Relaxed structures from a DFT study of interstitial Cr inside the layer in free-standing monolayer 2H-WSe2

They can include metastable forms and reference structures, such as a clean host or a free molecule. Learned potentials proposed many of the starting structures, and made any amorphous part.

A slab (CrSe72W36, charge -1, net moment 1 μB), relaxed in r2SCAN+rVV10:
109
Lattice="19.7951 0 0 -9.8975 17.143 0 0 0 19" pbc="T T F"
Se -0.002 2.123 7.697
Se -6.427 13.231 7.733
Se 6.418 13.226 7.727
Se 3.297 1.922 7.834
Se 6.597 1.901 7.846
Se 9.899 1.908 7.839
Se 13.2 1.902 7.845
Se 16.501 1.92 7.835
Se -1.665 4.826 7.83
Se 1.666 4.825 7.83
Se 4.956 4.769 7.834
Se 8.252 4.761 7.839
Se 11.545 4.762 7.839
Se 14.841 4.769 7.834
Se -3.291 7.627 7.828
Se 0 7.641 7.827
Se 3.291 7.626 7.826
Se 6.598 7.614 7.838
Se 9.899 7.626 7.848
Se 13.199 7.615 7.839
Se -4.905 10.437 7.842
Se 4.904 10.434 7.839
Se -1.634 10.469 7.831
Se 1.633 10.468 7.83
Se 8.232 10.477 7.847
Se -3.243 13.317 7.844
Se -0.001 13.324 7.83
Se 3.24 13.316 7.839
Se -4.932 16.173 7.842
Se -1.641 16.191 7.839
Se 1.642 16.192 7.838
Se 4.935 16.174 7.839
Se 11.565 10.48 7.85
Se 9.885 13.355 7.91
Se -8.252 16.187 7.918
Se 8.249 16.169 7.908
W 3.346 0.025 9.503
W 9.899 0.005 9.505
W 16.457 0.02 9.499
W 0.009 0.446 9.475
W -1.626 2.931 9.492
W 1.629 2.93 9.491
W 4.944 2.872 9.501
W 8.251 2.859 9.504
W 11.547 2.858 9.504
W 14.854 2.871 9.501
W -3.313 5.744 9.501
W 3.314 5.744 9.5
W 6.603 5.713 9.503
W 9.899 5.714 9.505
W 13.194 5.713 9.504
W 0.001 5.757 9.498
W -4.929 8.545 9.506
W 4.93 8.544 9.504
W -1.643 8.575 9.503
W 1.644 8.574 9.502
W 8.234 8.571 9.506
W 11.563 8.572 9.508
W -6.521 11.41 9.514
W -3.262 11.407 9.508
W 0 11.423 9.505
W 3.262 11.407 9.505
W 6.522 11.407 9.508
W 9.896 11.39 9.514
W -7.86 14.076 9.527
W 7.869 14.071 9.512
W -4.895 14.233 9.514
W 4.894 14.231 9.506
W -1.616 14.284 9.507
W 1.617 14.284 9.505
Cr 9.903 15.248 9.513
W -3.288 17.131 9.506
W 3.291 17.131 9.504
Se 9.886 13.346 11.114
Se -8.242 16.171 11.095
Se 8.247 16.161 11.103
Se 3.291 1.926 11.163
Se 6.595 1.905 11.162
Se 9.899 1.909 11.17
Se 13.203 1.904 11.161
Se 16.508 1.921 11.16
Se -1.661 4.818 11.163
Se 1.663 4.817 11.162
Se 4.953 4.768 11.169
Se 8.251 4.761 11.169
Se 11.546 4.761 11.169
Se 14.844 4.767 11.169
Se -3.288 7.622 11.179
Se 0.001 7.635 11.175
Se 3.289 7.622 11.178
Se 6.595 7.611 11.172
Se 9.898 7.623 11.164
Se 13.201 7.611 11.173
Se -4.9 10.431 11.176
Se 4.901 10.431 11.173
Se -1.631 10.465 11.18
Se 1.633 10.465 11.178
Se 8.228 10.472 11.173
Se 11.565 10.474 11.174
Se -3.237 13.316 11.176
Se 0.001 13.323 11.182
Se 3.239 13.315 11.172
Se -4.933 16.179 11.173
Se -1.64 16.193 11.173
Se 1.643 16.193 11.172
Se 4.938 16.177 11.166
Se -0.001 2.1 11.274
Se -6.41 13.222 11.303
Se 6.412 13.225 11.289

A slab (CrSe72W36, charge -1, net moment 3 μB), relaxed in r2SCAN+rVV10:
109
Lattice="19.7951 0 0 -9.8975 17.143 0 0 0 19" pbc="T T F"
Se -0.124 2.243 7.35
Se -8.016 15.913 7.351
Se 3.242 1.871 7.536
Se 6.619 1.893 7.535
Se 4.95 4.784 7.535
Se 1.645 4.943 7.482
Se -4.793 16.094 7.481
Se 9.928 1.905 7.606
Se -1.712 4.843 7.646
Se 8.266 4.771 7.592
Se 6.615 7.644 7.606
Se -0.025 7.677 7.615
Se 3.31 7.684 7.585
Se -1.647 10.477 7.637
Se 1.658 10.505 7.622
Se 4.963 10.512 7.636
Se -6.559 13.238 7.646
Se -3.261 13.281 7.615
Se 0.03 13.325 7.622
Se -1.588 16.166 7.585
Se 1.688 16.183 7.636
Se 13.218 1.904 7.683
Se 14.842 4.746 7.699
Se 11.563 4.765 7.652
Se -3.321 7.632 7.669
Se 9.908 7.63 7.652
Se 13.194 7.617 7.679
Se -4.948 10.449 7.669
Se 8.259 10.494 7.684
Se 11.532 10.479 7.699
Se 3.334 13.353 7.671
Se 16.474 1.826 7.786
Se 6.643 13.39 7.784
Se 9.82 13.352 7.786
Se 5.02 16.2 7.784
Se 8.47 16.318 8.102
W 0.89 0.513 8.752
W 1.586 3.092 9.128
W -6.426 16.969 9.128
W 8.24 2.847 9.235
W 4.945 2.854 9.165
W 6.587 5.711 9.235
W 3.299 5.754 9.213
W -3.264 17.122 9.213
W 13.162 0.001 9.35
W 11.538 2.858 9.312
W -1.693 2.952 9.312
W -3.312 5.749 9.349
W 9.892 5.71 9.294
W 13.188 5.715 9.342
W 0.012 5.771 9.261
W -1.655 8.593 9.313
W 1.651 8.596 9.272
W 4.953 8.583 9.271
W 8.245 8.562 9.312
W 11.544 8.562 9.342
W 14.844 8.569 9.347
W -6.573 11.399 9.349
W -3.282 11.412 9.313
W 0.006 11.431 9.296
W 3.296 11.428 9.31
W 6.583 11.398 9.35
W -8.186 14.199 9.312
W -4.892 14.267 9.261
W -1.627 14.273 9.272
W 1.649 14.282 9.31
W 0.013 17.14 9.271
W 14.827 2.859 9.387
W 9.89 11.41 9.387
W 4.922 14.269 9.409
W 8.205 14.26 9.579
W 6.555 17.117 9.579
Cr 9.369 16.837 10.397
Se 3.249 1.875 10.72
Se 6.557 1.903 10.862
Se 9.856 1.903 10.936
Se 0.043 2.004 10.878
Se 4.927 4.726 10.862
Se 8.212 4.74 10.913
Se 1.68 4.83 10.922
Se 3.306 7.618 10.916
Se 6.577 7.583 10.936
Se -8.14 16.177 10.878
Se -4.874 16.181 10.922
Se -1.647 16.196 10.916
Se 13.148 1.91 11.018
Se -1.622 4.831 10.984
Se 11.516 4.757 10.981
Se 14.833 4.786 11.024
Se -3.288 7.645 11.009
Se 0.016 7.644 10.951
Se 9.878 7.593 10.981
Se 13.189 7.614 11.011
Se 4.918 10.434 10.979
Se 8.23 10.43 11.018
Se -4.92 10.471 11.009
Se -1.63 10.486 10.98
Se 1.645 10.469 10.961
Se 11.562 10.451 11.024
Se -6.524 13.322 10.984
Se -3.269 13.334 10.951
Se -0.008 13.332 10.961
Se 3.243 13.3 11.012
Se 1.598 16.184 10.979
Se 16.5 1.982 11.074
Se 6.498 13.202 11.09
Se 9.967 13.297 11.074
Se 4.785 16.168 11.09
Se 7.722 15.886 11.65

A slab (CrSe72W36, charge -1, net moment 3 μB), relaxed in HSE06:
109
Lattice="19.7233 0 0 -9.8616 17.0809 0 0 0 19" pbc="T T F"
Se 0.002 2.11 7.726
Se -6.387 13.177 7.727
Se 6.391 13.177 7.726
Se 3.288 1.922 7.842
Se 6.576 1.896 7.844
Se 9.864 1.899 7.837
Se 13.152 1.896 7.844
Se 16.439 1.922 7.841
Se 8.222 4.742 7.837
Se 11.505 4.742 7.837
Se -1.656 4.807 7.834
Se 1.661 4.807 7.834
Se 4.939 4.753 7.834
Se 14.789 4.753 7.834
Se -3.276 7.596 7.827
Se 0.002 7.609 7.829
Se 3.28 7.596 7.827
Se 6.571 7.581 7.834
Se 9.864 7.591 7.844
Se 13.156 7.581 7.834
Se -4.881 10.393 7.834
Se -1.626 10.428 7.829
Se 1.63 10.428 7.829
Se 4.886 10.393 7.834
Se 8.198 10.426 7.842
Se 11.53 10.426 7.842
Se -3.223 13.265 7.834
Se 0.002 13.273 7.827
Se 3.227 13.265 7.834
Se -4.908 16.117 7.841
Se -1.631 16.131 7.834
Se 1.635 16.131 7.834
Se 4.912 16.117 7.841
Se 9.863 13.264 7.905
Se -8.198 16.14 7.906
Se 8.203 16.141 7.905
W 3.343 0.03 9.5
W 9.864 0.002 9.499
W 16.384 0.03 9.5
W 0.002 0.43 9.5
W 8.223 2.847 9.499
W 11.505 2.847 9.499
W -1.628 2.929 9.499
W 1.632 2.929 9.499
W 4.931 2.865 9.499
W 14.796 2.865 9.499
W -3.299 5.722 9.499
W 0.002 5.734 9.499
W 3.303 5.722 9.499
W 6.579 5.691 9.499
W 9.864 5.689 9.499
W 13.148 5.691 9.499
W -4.91 8.513 9.499
W -1.636 8.542 9.499
W 1.64 8.542 9.499
W 4.914 8.513 9.499
W 8.203 8.531 9.499
W 11.525 8.531 9.499
W 9.864 11.325 9.5
W -6.493 11.356 9.5
W -3.249 11.365 9.499
W 0.002 11.38 9.499
W 3.253 11.365 9.499
W 6.498 11.356 9.5
W -7.842 14.016 9.501
W 7.845 14.018 9.501
W -4.864 14.18 9.5
W -1.609 14.23 9.499
W 1.613 14.23 9.499
W 4.867 14.179 9.5
Cr 9.864 15.181 9.509
W -3.269 17.068 9.499
W 3.274 17.069 9.499
Se 9.863 13.262 11.1
Se -8.196 16.142 11.099
Se 8.2 16.143 11.1
Se 3.288 1.923 11.158
Se 6.576 1.896 11.154
Se 9.864 1.899 11.161
Se 13.151 1.896 11.154
Se 16.439 1.923 11.158
Se 8.223 4.742 11.161
Se 11.505 4.742 11.161
Se -1.657 4.807 11.164
Se 1.66 4.807 11.164
Se 4.939 4.753 11.164
Se 14.789 4.753 11.164
Se -3.276 7.596 11.17
Se 0.002 7.609 11.169
Se 3.28 7.596 11.17
Se 6.571 7.581 11.164
Se 9.864 7.591 11.154
Se 13.156 7.581 11.163
Se -4.881 10.392 11.164
Se -1.626 10.428 11.169
Se 1.629 10.428 11.169
Se 4.885 10.392 11.164
Se 8.197 10.425 11.158
Se 11.531 10.425 11.158
Se -3.223 13.265 11.164
Se 0.002 13.273 11.17
Se 3.226 13.265 11.164
Se -4.907 16.117 11.158
Se -1.631 16.131 11.164
Se 1.635 16.131 11.164
Se 4.911 16.117 11.158
Se 0.002 2.111 11.273
Se -6.386 13.176 11.274
Se 6.39 13.177 11.273

A slab (CrSe72W36, charge -1, net moment 1 μB), relaxed in HSE06:
109
Lattice="19.7233 0 0 -9.8616 17.0809 0 0 0 19" pbc="T T F"
Se 0 2.115 7.711
Se -6.391 13.179 7.738
Se 6.385 13.174 7.736
Se 3.286 1.919 7.84
Se 6.574 1.897 7.849
Se 9.863 1.902 7.842
Se 13.153 1.897 7.849
Se 16.441 1.916 7.841
Se 8.223 4.745 7.842
Se 11.504 4.745 7.842
Se -1.657 4.809 7.834
Se 1.659 4.809 7.834
Se 4.939 4.754 7.837
Se 14.788 4.753 7.838
Se -3.278 7.598 7.831
Se 0 7.612 7.83
Se 3.279 7.597 7.83
Se 6.573 7.587 7.84
Se 13.153 7.587 7.841
Se -4.882 10.397 7.842
Se -1.627 10.43 7.834
Se 1.626 10.429 7.833
Se 4.882 10.394 7.84
Se -3.226 13.267 7.843
Se 0 13.275 7.833
Se 3.223 13.266 7.84
Se -4.91 16.116 7.846
Se -1.633 16.134 7.841
Se 1.635 16.134 7.841
Se 4.914 16.116 7.845
Se 9.863 7.599 7.85
Se 8.199 10.439 7.85
Se 11.526 10.441 7.852
Se 9.854 13.305 7.917
Se -8.209 16.125 7.929
Se 8.21 16.11 7.921
W 3.34 0.028 9.504
W 9.863 0.005 9.505
W 16.392 0.023 9.502
W 0.008 0.432 9.482
W 8.222 2.85 9.503
W 11.505 2.85 9.503
W -1.621 2.925 9.495
W 1.624 2.925 9.494
W 4.928 2.865 9.501
W 14.8 2.864 9.501
W -3.299 5.723 9.501
W 0.001 5.737 9.499
W 3.302 5.723 9.5
W 6.579 5.694 9.503
W 9.863 5.694 9.504
W 13.147 5.693 9.503
W -4.91 8.515 9.505
W -1.637 8.543 9.503
W 1.638 8.543 9.502
W 4.912 8.513 9.504
W 8.203 8.54 9.505
W 11.522 8.54 9.506
W 9.861 11.348 9.511
W -6.491 11.365 9.51
W -3.247 11.366 9.507
W 0 11.381 9.504
W 3.248 11.365 9.505
W 6.491 11.361 9.508
W -7.834 14.03 9.521
W 7.837 14.023 9.513
W -4.868 14.18 9.51
W -1.61 14.233 9.506
W 1.61 14.232 9.505
W 4.866 14.178 9.507
Cr 9.862 15.182 9.519
W -3.273 17.07 9.505
W 3.277 17.07 9.504
Se 9.851 13.292 11.11
Se -8.205 16.119 11.087
Se 8.211 16.11 11.095
Se 3.281 1.923 11.159
Se 6.572 1.899 11.157
Se 9.863 1.903 11.166
Se 13.154 1.898 11.157
Se 16.447 1.919 11.158
Se 8.222 4.745 11.165
Se 11.505 4.745 11.165
Se -1.654 4.803 11.162
Se 1.657 4.803 11.162
Se 4.936 4.753 11.166
Se 14.79 4.752 11.166
Se -3.275 7.595 11.175
Se 0.001 7.608 11.172
Se 3.277 7.594 11.174
Se 6.571 7.584 11.167
Se 9.863 7.597 11.159
Se 13.154 7.584 11.168
Se -4.879 10.393 11.172
Se -1.625 10.427 11.175
Se 1.626 10.427 11.175
Se 4.879 10.391 11.171
Se 8.197 10.435 11.165
Se 11.526 10.436 11.166
Se -3.221 13.266 11.172
Se 0.001 13.275 11.177
Se 3.221 13.265 11.17
Se -4.91 16.12 11.167
Se -1.632 16.134 11.169
Se 1.636 16.134 11.168
Se 4.915 16.118 11.164
Se 0.001 2.1 11.269
Se -6.38 13.173 11.289
Se 6.378 13.172 11.282

A slab (CrSe72W36, charge -2, net moment 2 μB), relaxed in r2SCAN+rVV10:
109
Lattice="19.7951 0 0 -9.8975 17.143 0 0 0 19" pbc="T T F"
Se 1.656 4.988 7.747
Se -4.767 16.084 7.732
Se 4.809 16.12 7.743
Se 6.575 1.895 7.842
Se 9.89 1.907 7.832
Se 13.196 1.9 7.839
Se -0.03 2.165 7.816
Se 4.927 4.753 7.843
Se 8.238 4.756 7.842
Se 11.549 4.757 7.841
Se 14.855 4.767 7.842
Se -1.671 4.952 7.758
Se 6.598 7.617 7.835
Se 9.895 7.613 7.835
Se 13.192 7.617 7.835
Se -3.319 7.681 7.829
Se -0.009 7.719 7.831
Se 3.319 7.689 7.831
Se -4.942 10.477 7.825
Se -1.639 10.5 7.821
Se 1.649 10.504 7.824
Se 4.952 10.492 7.827
Se 8.244 10.47 7.84
Se 11.554 10.466 7.838
Se -6.542 13.296 7.828
Se -3.247 13.288 7.824
Se 0.007 13.33 7.822
Se 3.269 13.313 7.831
Se 6.564 13.325 7.832
Se 9.894 13.309 7.833
Se -8.144 16.085 7.83
Se -1.609 16.176 7.832
Se 1.624 16.182 7.832
Se 3.204 1.832 7.918
Se 16.519 1.859 7.916
Se 8.175 16.151 7.868
W 9.899 0.001 9.5
W 1.272 0.727 9.5
Cr 18.628 0.674 9.5
W 4.922 2.84 9.5
W 8.235 2.845 9.5
W 11.536 2.849 9.5
W 14.844 2.853 9.5
W -1.693 3.191 9.5
W 1.617 3.264 9.5
W 6.581 5.712 9.5
W 9.894 5.711 9.5
W 13.2 5.718 9.5
W -3.29 5.799 9.5
W -0.012 5.837 9.5
W 3.297 5.799 9.5
W -4.963 8.596 9.5
W -1.665 8.632 9.5
W 1.655 8.63 9.5
W 4.963 8.603 9.5
W 8.245 8.561 9.5
W 11.545 8.563 9.5
W -6.568 11.413 9.5
W -3.281 11.41 9.5
W 0.004 11.443 9.5
W 3.292 11.423 9.5
W 6.58 11.431 9.5
W 9.901 11.416 9.5
W 8.235 14.203 9.5
W 11.582 14.174 9.5
W -4.853 14.25 9.5
W -1.624 14.264 9.5
W 1.63 14.275 9.5
W 4.883 14.286 9.5
W -6.287 16.848 9.5
W 6.333 16.949 9.5
W -3.257 17.104 9.5
W 3.268 17.104 9.5
Se 3.204 1.832 11.083
Se 16.519 1.859 11.084
Se 8.174 16.151 11.132
Se 6.575 1.895 11.159
Se 9.89 1.907 11.168
Se 13.196 1.9 11.16
Se -0.03 2.165 11.184
Se 4.927 4.753 11.157
Se 8.238 4.756 11.157
Se 11.549 4.757 11.159
Se 14.855 4.767 11.158
Se -1.671 4.953 11.242
Se 6.598 7.617 11.165
Se 9.895 7.613 11.164
Se 13.192 7.617 11.165
Se -3.319 7.681 11.17
Se -0.009 7.719 11.168
Se 3.319 7.69 11.169
Se -4.942 10.477 11.175
Se -1.639 10.5 11.178
Se 1.649 10.504 11.176
Se 4.952 10.492 11.173
Se 8.244 10.47 11.16
Se 11.554 10.466 11.162
Se -6.542 13.296 11.171
Se -3.247 13.288 11.176
Se 0.007 13.33 11.178
Se 3.269 13.313 11.168
Se 6.564 13.325 11.168
Se 9.894 13.309 11.167
Se -8.144 16.085 11.17
Se -1.609 16.176 11.168
Se 1.624 16.182 11.168
Se 1.656 4.988 11.253
Se -4.767 16.084 11.268
Se 4.809 16.12 11.256

A slab (CrSe72W36, charge -2, net moment 2 μB), relaxed in r2SCAN+rVV10:
109
Lattice="19.7951 0 0 -9.8975 17.143 0 0 0 19" pbc="T T F"
Se 0.001 2.1 7.706
Se -6.407 13.237 7.71
Se 6.409 13.236 7.711
Se 3.292 1.924 7.842
Se 6.597 1.906 7.84
Se 9.899 1.91 7.838
Se 13.2 1.906 7.84
Se 16.505 1.924 7.843
Se -1.662 4.817 7.835
Se 1.664 4.817 7.834
Se 4.954 4.768 7.834
Se 8.253 4.763 7.838
Se 11.545 4.763 7.838
Se 14.843 4.768 7.834
Se -3.284 7.62 7.821
Se 0.001 7.634 7.83
Se 3.286 7.62 7.822
Se 6.596 7.614 7.838
Se 9.899 7.628 7.84
Se 13.201 7.614 7.838
Se -4.904 10.432 7.84
Se 4.905 10.432 7.84
Se -1.631 10.465 7.827
Se 1.633 10.465 7.827
Se 8.225 10.477 7.84
Se 11.571 10.476 7.839
Se -3.232 13.315 7.835
Se 0.001 13.322 7.824
Se 3.234 13.314 7.835
Se -4.929 16.178 7.839
Se -1.64 16.194 7.834
Se 1.642 16.193 7.834
Se 4.93 16.177 7.84
Se 9.898 13.339 7.901
Se -8.249 16.188 7.901
Se 8.25 16.188 7.901
W 3.344 0.019 9.5
W 9.899 0 9.501
W 16.453 0.019 9.5
W 0.001 0.435 9.5
W -1.612 2.927 9.5
W 1.615 2.928 9.5
W 4.953 2.874 9.501
W 8.246 2.858 9.501
W 11.551 2.858 9.501
W 14.845 2.874 9.501
W -3.311 5.744 9.501
W 0.001 5.747 9.501
W 3.312 5.743 9.501
W 6.601 5.71 9.501
W 9.899 5.721 9.501
W 13.195 5.71 9.501
W -4.917 8.537 9.501
W 4.919 8.538 9.501
W -1.647 8.572 9.501
W 1.649 8.572 9.501
W 8.239 8.573 9.501
W 11.558 8.573 9.501
W -6.523 11.424 9.5
W -3.258 11.404 9.501
W 0.001 11.422 9.501
W 3.26 11.404 9.501
W 6.523 11.423 9.501
W 9.899 11.374 9.5
W -7.846 14.074 9.499
W 7.847 14.073 9.5
W -4.887 14.232 9.5
W 4.888 14.231 9.501
W -1.61 14.285 9.501
W 1.612 14.285 9.501
Cr 9.898 15.223 9.497
W -3.284 17.138 9.5
W 3.285 17.137 9.501
Se 9.898 13.341 11.096
Se -8.25 16.188 11.096
Se 8.251 16.188 11.097
Se 3.292 1.924 11.158
Se 6.597 1.905 11.161
Se 9.898 1.91 11.164
Se 13.2 1.905 11.162
Se 16.505 1.924 11.158
Se -1.662 4.817 11.167
Se 1.664 4.817 11.167
Se 4.954 4.768 11.167
Se 8.252 4.763 11.164
Se 11.545 4.763 11.165
Se 14.843 4.768 11.168
Se -3.284 7.62 11.181
Se 0.001 7.634 11.172
Se 3.287 7.619 11.18
Se 6.596 7.615 11.164
Se 9.899 7.628 11.162
Se 13.201 7.615 11.164
Se -4.905 10.432 11.161
Se 4.905 10.432 11.162
Se -1.631 10.465 11.175
Se 1.633 10.465 11.175
Se 8.226 10.478 11.161
Se 11.571 10.477 11.162
Se -3.233 13.315 11.166
Se 0.001 13.322 11.178
Se 3.234 13.315 11.167
Se -4.93 16.177 11.161
Se -1.64 16.194 11.168
Se 1.642 16.193 11.168
Se 4.931 16.177 11.161
Se 0.002 2.099 11.294
Se -6.408 13.237 11.29
Se 6.409 13.236 11.29

A slab (CrSe72W36, charge -2, net moment 4 μB), relaxed in r2SCAN+rVV10:
109
Lattice="19.7951 0 0 -9.8975 17.143 0 0 0 19" pbc="T T F"
Se 0.003 2.122 7.701
Se -6.425 13.23 7.714
Se 6.424 13.227 7.712
Se 3.295 1.931 7.839
Se 6.595 1.902 7.838
Se 9.899 1.908 7.841
Se 13.204 1.901 7.838
Se 16.503 1.932 7.838
Se -1.667 4.825 7.84
Se 1.668 4.827 7.838
Se 4.955 4.77 7.834
Se 8.251 4.76 7.836
Se 11.546 4.76 7.837
Se 14.842 4.77 7.834
Se -3.291 7.631 7.82
Se 0 7.642 7.828
Se 3.291 7.63 7.82
Se 6.596 7.612 7.833
Se 9.899 7.62 7.839
Se 13.2 7.613 7.833
Se -4.904 10.435 7.833
Se 4.905 10.434 7.834
Se -1.634 10.471 7.827
Se 1.634 10.471 7.827
Se 8.229 10.468 7.842
Se 11.567 10.47 7.842
Se -3.24 13.317 7.831
Se 0 13.325 7.822
Se 3.24 13.317 7.832
Se -4.937 16.173 7.843
Se -1.643 16.191 7.835
Se 1.645 16.191 7.835
Se 4.939 16.171 7.844
Se 9.896 13.338 7.906
Se -8.252 16.197 7.906
Se 8.253 16.195 7.907
W 3.341 0.033 9.5
W 9.898 0 9.5
W 16.456 0.035 9.501
W 0.003 0.468 9.501
W -1.617 2.928 9.5
W 1.622 2.931 9.499
W 4.952 2.873 9.5
W 8.241 2.857 9.5
W 11.557 2.856 9.5
W 14.846 2.873 9.5
W 6.603 5.715 9.499
W 9.898 5.716 9.5
W 13.195 5.716 9.5
W -3.319 5.759 9.499
W 0.001 5.762 9.499
W 3.321 5.757 9.499
W -4.928 8.546 9.499
W 4.929 8.543 9.499
W -1.648 8.578 9.499
W 1.649 8.577 9.499
W 8.237 8.56 9.5
W 11.56 8.563 9.5
W -6.522 11.412 9.5
W -3.263 11.412 9.499
W 0 11.43 9.499
W 3.263 11.412 9.499
W 6.524 11.411 9.5
W 9.898 11.38 9.501
W -7.868 14.067 9.501
W 7.864 14.063 9.502
W -4.898 14.217 9.5
W 4.9 14.214 9.5
W -1.617 14.279 9.499
W 1.616 14.279 9.499
Cr 9.896 15.251 9.505
W -3.289 17.136 9.5
W 3.291 17.136 9.5
Se 9.896 13.336 11.1
Se -8.251 16.198 11.099
Se 8.252 16.196 11.098
Se 3.295 1.932 11.161
Se 6.595 1.902 11.162
Se 9.899 1.908 11.159
Se 13.204 1.901 11.162
Se 16.503 1.932 11.162
Se -1.667 4.826 11.159
Se 1.668 4.827 11.16
Se 4.955 4.77 11.165
Se 8.251 4.76 11.163
Se 11.546 4.761 11.162
Se 14.842 4.771 11.165
Se -3.29 7.632 11.178
Se 0 7.642 11.17
Se 3.291 7.63 11.178
Se 6.596 7.612 11.167
Se 9.899 7.62 11.161
Se 13.201 7.613 11.166
Se -4.904 10.435 11.166
Se 4.905 10.433 11.165
Se -1.634 10.471 11.171
Se 1.634 10.471 11.171
Se 8.229 10.468 11.159
Se 11.568 10.47 11.159
Se -3.24 13.317 11.167
Se 0 13.325 11.176
Se 3.239 13.316 11.167
Se -4.937 16.172 11.157
Se -1.643 16.191 11.164
Se 1.644 16.19 11.164
Se 4.939 16.17 11.157
Se 0.003 2.123 11.299
Se -6.423 13.229 11.286
Se 6.422 13.226 11.289

A slab (CrSe72W36, charge -2, net moment 2 μB), relaxed in r2SCAN+rVV10:
109
Lattice="19.7951 0 0 -9.8975 17.143 0 0 0 19" pbc="T T F"
Se 10.362 13.034 7.482
Se -6.28 13.204 7.79
Se -8.205 16.21 7.836
Se 3.302 1.931 7.947
Se -0.03 2.067 7.864
Se 11.678 10.374 7.921
Se 8.196 10.504 7.929
Se 8.077 16.349 7.878
Se 6.609 1.907 8.004
Se 16.435 1.952 8.038
Se -1.67 4.799 8.019
Se 1.649 4.806 7.986
Se 4.951 4.777 7.989
Se 8.25 4.766 8.012
Se 11.547 4.763 8.042
Se 14.836 4.771 8.046
Se -3.267 7.601 8.031
Se 0.005 7.627 8.023
Se 3.283 7.631 8
Se 6.584 7.627 7.982
Se 9.902 7.621 7.991
Se 13.236 7.584 8.014
Se -4.833 10.399 7.987
Se -1.601 10.454 8.035
Se 1.641 10.475 8.042
Se 4.9 10.482 8.022
Se -3.183 13.302 8.013
Se 6.41 13.339 7.952
Se -4.886 16.17 7.954
Se -1.62 16.185 8.034
Se 9.897 1.909 8.05
Se 13.17 1.913 8.07
Se 0.015 13.322 8.054
Se 3.222 13.334 8.059
Se 1.626 16.197 8.078
Se 4.857 16.187 8.079
Cr 9.716 14.898 8.732
W -7.89 14.071 9.416
W -0.03 0.237 9.52
W 9.967 11.405 9.452
W 1.62 2.88 9.612
W 4.937 2.864 9.64
W 8.236 8.607 9.621
W 11.582 8.556 9.645
W -6.479 11.407 9.587
W -4.872 14.236 9.626
W -6.579 17.129 9.563
W 9.877 0.011 9.726
W 13.151 0.018 9.747
W 16.417 0.053 9.7
W -1.64 2.889 9.661
W 8.235 2.87 9.686
W 11.527 2.875 9.723
W 14.818 2.892 9.722
W -3.301 5.722 9.707
W 0.003 5.726 9.677
W 3.302 5.727 9.657
W 6.595 5.729 9.659
W 9.888 5.733 9.678
W 13.195 5.721 9.709
W -4.914 8.541 9.688
W -1.63 8.56 9.706
W 1.651 8.565 9.694
W 4.935 8.559 9.661
W -3.245 11.399 9.686
W 0.008 11.416 9.722
W 3.264 11.427 9.715
W 6.547 11.479 9.654
W -1.616 14.283 9.711
W 1.61 14.284 9.744
W 4.835 14.252 9.75
W 7.776 14.322 9.732
W -3.292 17.136 9.662
Se 9.885 13.416 10.935
Se -8.289 16.088 11.046
Se 11.555 10.531 11.217
Se 8.317 10.561 11.22
Se 0.015 1.945 11.34
Se 3.271 1.861 11.26
Se 6.563 1.905 11.322
Se 1.664 4.749 11.312
Se -1.638 4.765 11.349
Se 4.945 4.758 11.316
Se 8.231 4.787 11.338
Se 3.31 7.607 11.342
Se 6.615 7.648 11.311
Se 9.883 7.672 11.304
Se -4.922 10.456 11.329
Se 4.956 10.453 11.328
Se -6.507 13.272 11.317
Se -3.275 13.318 11.346
Se -4.985 16.178 11.275
Se 8.252 16.293 11.257
Se 9.863 1.929 11.378
Se 13.173 1.935 11.398
Se 16.49 1.941 11.36
Se 11.521 4.796 11.368
Se 14.84 4.787 11.386
Se -3.282 7.614 11.375
Se 0.016 7.602 11.364
Se 13.195 7.64 11.354
Se 1.649 10.448 11.383
Se -1.636 10.455 11.38
Se -0.019 13.317 11.403
Se 3.222 13.307 11.421
Se -1.681 16.199 11.37
Se 1.61 16.203 11.408
Se 4.912 16.203 11.394
Se 6.425 13.239 11.518
